Relaxed point defects in Na7Y2P7O24 (P2/c)

Each is one defect in a periodic cell, named by the atoms that it adds and removes. Nearby atoms may have rearranged, and its site needn't be the most stable one. Unless it was free, the lattice is the bulk crystal's, which may come from another functional.

One interstitial Na atom (Na15O48P14Y4), relaxed in r2SCAN with the lattice free:
81
Lattice="-0.0666 5.4971 -0.0267 -1.8145 5.459 12.1895 15.8489 10.7981 -0.181" pbc="T T T"
O 11.143 12.259 -0.088
Na 8.828 6.594 0.097
Na 14.11 14.457 0.324
O 13.358 11.296 0.391
P 3.311 4.701 0.531
O 8.924 8.87 0.517
Na 5.493 7.203 1.241
O 0.227 2.967 1.399
O 2.678 3.458 1.352
O 3.566 5.841 1.5
O 7.304 11.197 1.638
P 9.675 8.93 1.816
O 10.847 9.882 1.759
Y 11.847 11.779 2.192
Na 15.293 11.781 2.163
P 1.328 3.473 2.289
O 9.988 13.068 2.372
O 13.303 13.488 2.589
O 1.18 4.898 2.802
O 6.186 9.39 2.891
P 7.387 10.452 2.931
O 8.667 9.487 2.979
O 13.535 15.98 3.046
O 1.569 7.967 3.383
O 4.742 7.519 3.474
P 13.462 14.581 3.644
Y 2.916 6.177 3.7
P 5.143 8.873 4.046
O 3.999 9.861 4.068
O 7.42 11.199 4.226
O 11.128 11.385 4.351
O 12.043 14.533 4.479
Na 9.232 12.761 4.616
O 14.521 14.304 4.683
P 11.405 15.775 5.301
O 5.877 8.815 5.357
Na 0.772 8.68 5.47
O 1.459 5.619 5.613
Na 5.962 12.043 5.786
Na 14.867 16.316 5.896
O 3.662 6.681 5.956
O 10.222 15.15 6.024
Na 7.922 9.788 6.194
O 12.425 16.212 6.367
Na 13.112 13.152 6.511
O 8.008 13.016 6.623
P 2.479 6.056 6.679
O -0.636 7.526 7.297
Na 4.652 9.07 7.364
O 1.841 7.298 7.501
O 2.756 10.446 7.629
O 6.465 10.632 7.754
O 9.886 11.97 7.913
P 8.741 12.958 7.934
P 0.422 7.25 8.336
Y 10.969 15.654 8.28
O 9.142 14.312 8.506
O 12.315 13.864 8.598
O 0.349 5.851 8.935
P 6.498 11.379 9.049
O 5.218 12.344 9.001
O 7.698 12.442 9.09
O 12.704 16.933 9.178
O 0.581 8.344 9.39
O 3.897 8.763 9.608
P 12.557 18.357 9.692
Na -1.343 4.552 9.841
Y 2.037 10.052 9.789
O 3.037 11.949 10.222
P 4.209 12.901 10.164
O 6.58 10.634 10.342
O 10.318 15.99 10.481
O 11.207 18.372 10.629
O 13.657 18.863 10.581
Na 8.391 14.628 10.739
P 10.574 17.13 11.449
O 4.96 12.962 11.464
O 0.527 10.534 11.59
Na -0.225 7.374 11.655
Na 5.056 15.237 11.883
O 2.741 9.571 12.069
